Relaxed structures from a DFT study of these cases:
- WCl5 adsorbed on a full inhibitor layer of acetic acid (bound by AcOH + NH2* → C2H3O2* + NH3; 4.3 per nm²) on amorphous Si3N4 with 4.3 NH2 and 4.3 NH per nm²
- the reaction [C2H3O2]* + WCl5 → Cl* + [C2H3O2]WCl4 at a full inhibitor layer of acetic acid (bound by AcOH + NH2* → C2H3O2* + NH3; 4.3 per nm²) on amorphous Si3N4 with 4.3 NH2 and 4.3 NH per nm²
- the reaction N-H* + WCl5 → N-WCl4* + HCl at a full inhibitor layer of acetic acid (bound by AcOH + NH2* → C2H3O2* + NH3; 4.3 per nm²) on amorphous Si3N4 with 4.3 NH2 and 4.3 NH per nm²
- WCl5 adsorbed on a full inhibitor layer of acetic acid (bound by AcOH + NH2* → C2H3O2* + NH3; 4.3 per nm²), less one molecule per cell, on amorphous Si3N4 with 4.3 NH2 and 4.3 NH per nm²
- the reaction N-H* + WCl5 → N-WCl4* + HCl at a full inhibitor layer of acetic acid (bound by AcOH + NH2* → C2H3O2* + NH3; 4.3 per nm²), less one molecule per cell, on amorphous Si3N4 with 4.3 NH2 and 4.3 NH per nm²
- the reaction [C2H3O2]* + WCl5 → Cl* + [C2H3O2]WCl4 at a full inhibitor layer of acetic acid (bound by AcOH + NH2* → C2H3O2* + NH3; 4.3 per nm²), less one molecule per cell, on amorphous Si3N4 with 4.3 NH2 and 4.3 NH per nm²

They can include metastable forms and reference structures, such as a clean host or a free molecule. Learned potentials proposed many of the starting structures, and made any amorphous part.

A slab (C8H32N42O8Si31), relaxed in r2SCAN+rVV10 with the first 39 atoms held:
121
Lattice="10.7284 0 0 0.5929 10.8538 0 0 0 25" pbc="T T F"
H 2.188 4.547 6
H 5.754 2.33 6.18
H 10.494 4.261 6.169
H 3.997 7.335 6.398
H 6.981 8.052 6.418
H 3.483 2.948 6.589
H 6.258 10.457 6.727
H 5.228 4.859 6.786
Si 1.007 4.577 6.898
H 1.956 8.568 7.009
H 10.335 1.802 7.179
N 3.734 6.919 7.282
Si 5.192 1.868 7.478
N 3.711 2.662 7.536
N 8.811 6.255 7.483
H 2.967 10.382 7.474
N 5.474 0.144 7.553
H 8.732 0.884 7.606
H 11.187 8.916 7.608
N 0.959 6.191 7.706
Si 7.428 7.49 7.714
N 8.138 0.096 7.828
Si 4.791 5.75 7.882
Si 2.231 7.385 7.867
N 10.335 8.554 8.019
N 1.193 3.546 8.275
Si 10.277 6.88 8.401
N 3.258 10.443 8.433
Si 10.619 2.415 8.501
N 6.178 6.616 8.522
Si 6.697 0.455 8.707
N 6.376 2.136 8.839
Si 2.889 3.427 8.774
Si 9.291 9.658 8.783
Si 8.696 4.95 8.914
N 7.897 8.588 8.904
N 9.094 3.269 8.985
N 3.942 4.813 9.137
N 2.371 7.853 9.543
Si 2.26 0.797 9.615
N 0.54 1.139 9.561
Si 3.48 9.262 9.636
Si 7.495 3.032 9.833
N 9.801 5.961 9.784
N 7.27 4.74 9.884
N 3.078 2.267 10
N 4.977 8.644 10.029
Si 6.637 8.919 10.036
Si 6.421 6.198 10.213
N 7.106 10.53 10.344
N 9.645 10.519 10.313
Si 3.93 5.091 10.828
N 3.411 10.562 10.811
Si 10.524 0.264 10.898
Si 1.959 7.073 11.107
N 7.037 7.588 11.084
N 5.007 6.29 11.233
N 2.302 5.343 11.28
Si 10.03 5.748 11.447
N 7.767 2.456 11.452
Si 8.43 10.324 11.511
Si 3.663 2.454 11.618
N 4.653 3.798 11.64
Si 4.701 7.939 11.637
N 0.956 9.675 11.612
N 10.523 4.106 11.797
N 11.103 7.056 11.751
N 3.031 7.993 12.147
N 4.742 1.258 12.186
N 10.486 1.359 12.268
Si 9.419 2.774 12.3
Si 1.437 4.231 12.312
Si 4.372 10.705 12.258
Si 10.631 8.568 12.44
N 8.951 8.848 12.366
Si 6.448 1.725 12.485
N 8.704 5.996 12.49
Si 7.935 7.485 12.502
N 2.221 2.705 12.575
H 4.91 4.109 12.574
N 5.268 9.279 12.611
Si 2.132 9.361 12.839
N 7.396 0.38 12.891
Si 1.277 1.396 13.208
H 8.58 5.301 13.226
N 2.93 10.833 13.314
H 5.548 9.146 13.573
H 7.875 10.711 13.747
O 6.262 2.767 13.796
N 9.026 3.291 13.888
O 1.288 4.927 13.858
O 6.957 7.51 13.875
N 0.858 8.817 13.879
O 3.479 5.199 14.274
H 9.856 3.616 14.373
H 8.585 2.618 14.501
C 2.319 5.299 14.618
H 0.915 8.153 14.637
O 0.857 1.83 14.747
C 5.843 2.292 14.989
C 7.457 7.323 15.119
O 5.608 1.121 15.181
O 8.638 7.211 15.337
H 5.007 4.117 15.663
C 0.273 1.145 15.776
H 5.549 6.664 15.808
H 2.356 10.477 15.792
H 0.869 6.207 15.931
C 5.737 3.38 16.006
C 1.886 5.821 15.957
O 9.86 1.347 16.087
H 6.7 3.891 16.082
C 6.368 7.299 16.147
H 2.591 6.573 16.308
H 5.974 8.313 16.26
C 1.219 0.243 16.503
H 1.906 4.986 16.664
H 1.962 0.861 17.013
H 5.45 2.968 16.969
H 6.761 6.961 17.102
H 1.269 10.496 17.227

A slab (C8Cl5H32N42O8Si31W, net moment 1 μB), relaxed in r2SCAN+rVV10 with the first 39 atoms held:
127
Lattice="10.7284 0 0 0.5929 10.8538 0 0 0 27.5" pbc="T T F"
H 2.188 4.547 6
H 5.754 2.33 6.18
H 10.494 4.261 6.169
H 3.997 7.335 6.398
H 6.981 8.052 6.417
H 3.483 2.948 6.589
H 6.258 10.457 6.727
H 5.228 4.859 6.786
Si 1.007 4.577 6.898
H 1.956 8.568 7.009
H 10.335 1.802 7.178
N 3.734 6.919 7.282
Si 5.192 1.868 7.478
N 3.711 2.662 7.536
N 8.811 6.255 7.483
H 2.967 10.382 7.474
N 5.474 0.144 7.553
H 8.732 0.884 7.605
H 11.187 8.916 7.608
N 0.959 6.191 7.706
Si 7.428 7.49 7.714
N 8.138 0.096 7.828
Si 4.791 5.75 7.882
Si 2.231 7.385 7.867
N 10.335 8.554 8.019
N 1.193 3.546 8.275
Si 10.277 6.88 8.401
N 3.258 10.443 8.433
Si 10.619 2.415 8.501
N 6.178 6.616 8.522
Si 6.697 0.455 8.707
N 6.376 2.136 8.839
Si 2.889 3.427 8.774
Si 9.291 9.658 8.783
Si 8.696 4.95 8.914
N 7.897 8.588 8.904
N 9.094 3.269 8.985
N 3.942 4.813 9.137
N 2.371 7.853 9.543
Si 2.259 0.794 9.616
N 0.538 1.144 9.576
Si 3.482 9.261 9.636
Si 7.492 3.032 9.84
N 9.801 5.959 9.783
N 7.272 4.741 9.887
N 3.083 2.264 9.992
N 4.978 8.641 10.024
Si 6.637 8.92 10.036
Si 6.422 6.2 10.213
N 7.11 10.53 10.344
N 9.647 10.512 10.318
Si 3.937 5.09 10.828
N 3.41 10.561 10.811
Si 10.518 0.262 10.908
Si 1.968 7.07 11.102
N 7.035 7.59 11.084
N 5.01 6.29 11.236
N 2.307 5.34 11.27
Si 10.03 5.749 11.446
N 7.761 2.462 11.464
Si 8.429 10.308 11.518
Si 3.681 2.451 11.601
N 4.664 3.797 11.634
Si 4.71 7.941 11.641
N 0.951 9.687 11.643
N 11.112 7.05 11.737
N 10.524 4.104 11.796
N 3.035 7.993 12.145
N 4.747 1.254 12.172
N 10.479 1.369 12.293
Si 9.403 2.793 12.309
Si 1.44 4.234 12.299
Si 4.375 10.705 12.258
Si 10.634 8.551 12.436
N 8.957 8.83 12.361
Si 6.45 1.702 12.503
N 2.223 2.7 12.546
N 8.723 6.008 12.506
Si 7.926 7.479 12.51
H 4.923 4.1 12.57
N 5.261 9.285 12.609
N 7.389 0.353 12.889
Si 2.133 9.346 12.861
Si 1.297 1.377 13.148
H 8.587 5.317 13.244
N 2.922 10.836 13.309
H 5.646 9.186 13.538
O 6.256 2.717 13.834
O 6.919 7.534 13.843
H 7.996 10.732 13.786
N 8.989 3.335 13.868
O 1.304 4.906 13.854
N 0.864 8.756 13.887
O 3.502 5.163 14.226
H 8.29 2.89 14.438
H 9.734 3.707 14.439
C 2.356 5.211 14.624
H 1.001 8.027 14.573
C 5.733 2.211 14.991
O 5.439 1.047 15.105
C 7.007 6.939 15.055
Cl 0.91 1.995 15.161
O 7.917 6.213 15.369
H 4.918 6.997 15.399
O 8.657 9.696 15.43
H 4.936 4.042 15.688
C 5.836 7.295 15.913
C 5.61 3.259 16.045
C 1.969 5.576 16.024
H 0.915 5.835 16.097
H 5.804 8.379 16.053
C 9.62 9.549 16.125
H 6.581 3.733 16.211
H 2.6 6.385 16.392
H 9.535 7.449 16.388
O 10.461 10.606 16.381
H 2.145 4.702 16.658
Cl 2.568 9.795 16.769
H 5.908 6.796 16.875
H 11.094 8.214 16.903
C 10.01 8.31 16.854
H 5.237 2.816 16.964
W 0.447 0.616 17.381
Cl 9.713 2.381 17.824
H 9.651 8.397 17.884
Cl 2.219 1.88 18.104
Cl 0.574 10.473 19.348

A slab (C6ClH29N42O6Si31), relaxed in r2SCAN+rVV10 with the first 39 atoms held:
115
Lattice="10.7284 0 0 0.5929 10.8538 0 0 0 27.5" pbc="T T F"
H 2.188 4.547 6
H 5.754 2.33 6.18
H 10.494 4.261 6.169
H 3.997 7.335 6.398
H 6.981 8.052 6.417
H 3.483 2.948 6.589
H 6.258 10.457 6.727
H 5.228 4.859 6.786
Si 1.007 4.577 6.898
H 1.956 8.568 7.009
H 10.335 1.802 7.178
N 3.734 6.919 7.282
Si 5.192 1.868 7.478
N 3.711 2.662 7.536
N 8.811 6.255 7.483
H 2.967 10.382 7.474
N 5.474 0.144 7.553
H 8.732 0.884 7.605
H 11.187 8.916 7.608
N 0.959 6.191 7.706
Si 7.428 7.49 7.714
N 8.138 0.096 7.828
Si 4.791 5.75 7.882
Si 2.231 7.385 7.867
N 10.335 8.554 8.019
N 1.193 3.546 8.275
Si 10.277 6.88 8.401
N 3.258 10.443 8.433
Si 10.619 2.415 8.501
N 6.178 6.616 8.522
Si 6.697 0.455 8.707
N 6.376 2.136 8.839
Si 2.889 3.427 8.774
Si 9.291 9.658 8.783
Si 8.696 4.95 8.914
N 7.897 8.588 8.904
N 9.094 3.269 8.985
N 3.942 4.813 9.137
N 2.371 7.853 9.543
Si 2.258 0.796 9.615
N 0.538 1.144 9.571
Si 3.481 9.261 9.635
Si 7.492 3.032 9.836
N 9.799 5.962 9.783
N 7.272 4.741 9.888
N 3.078 2.266 9.996
N 4.978 8.639 10.024
Si 6.638 8.918 10.036
Si 6.422 6.199 10.214
N 7.108 10.53 10.342
N 9.649 10.519 10.317
Si 3.934 5.089 10.829
N 3.41 10.56 10.808
Si 10.523 0.272 10.912
Si 1.965 7.071 11.105
N 7.041 7.588 11.085
N 5.011 6.288 11.239
N 2.305 5.341 11.276
Si 10.031 5.75 11.446
N 7.756 2.457 11.459
Si 8.432 10.316 11.511
Si 3.665 2.451 11.612
N 4.657 3.794 11.639
Si 4.704 7.941 11.635
N 0.955 9.687 11.63
N 11.108 7.057 11.737
N 10.525 4.104 11.785
N 3.034 7.995 12.146
N 4.74 1.254 12.178
N 10.48 1.373 12.289
Si 9.407 2.787 12.302
Si 1.436 4.227 12.299
Si 4.367 10.703 12.256
Si 10.637 8.563 12.436
N 8.955 8.843 12.37
Si 6.442 1.709 12.485
N 8.725 6.009 12.51
Si 7.934 7.483 12.511
N 2.22 2.701 12.566
H 4.907 4.102 12.575
N 5.268 9.283 12.603
N 7.391 0.367 12.887
Si 2.133 9.357 12.856
Si 1.282 1.39 13.217
H 8.606 5.318 13.254
N 2.932 10.833 13.312
H 5.601 9.167 13.55
H 7.852 10.69 13.736
O 6.237 2.716 13.83
N 8.974 3.35 13.848
O 1.279 4.91 13.853
O 6.972 7.576 13.882
N 0.862 8.779 13.881
O 3.472 5.17 14.241
H 8.207 2.963 14.369
H 9.734 3.613 14.459
C 2.32 5.217 14.625
H 0.958 8.091 14.612
C 5.757 2.193 14.99
C 6.928 6.837 15.018
O 5.562 1.008 15.134
Cl 0.825 1.823 15.187
O 7.749 6.006 15.308
H 4.835 6.873 15.283
H 4.793 3.954 15.647
C 5.724 7.191 15.835
C 5.536 3.247 16.022
C 1.916 5.584 16.02
H 0.94 6.066 16.041
H 5.666 8.272 15.979
H 6.455 3.818 16.171
H 2.676 6.205 16.487
H 1.828 4.654 16.59
H 5.76 6.682 16.794
H 5.204 2.792 16.951

A molecule (C2Cl4H3O2W, net moment 1 μB), relaxed in r2SCAN+rVV10:
12
C2Cl4H3O2W
C -0.811 1.571 -1.358
C -0.279 0.512 -0.479
O -1.024 -0.25 0.222
O 0.97 0.297 -0.332
H -1.849 1.371 -1.606
H -0.199 1.652 -2.255
H -0.751 2.523 -0.824
W 0.634 -1.238 1.062
Cl 0.639 0.395 2.706
Cl 0.543 -2.707 -0.726
Cl 2.835 -1.574 1.305
Cl -0.706 -2.551 2.286
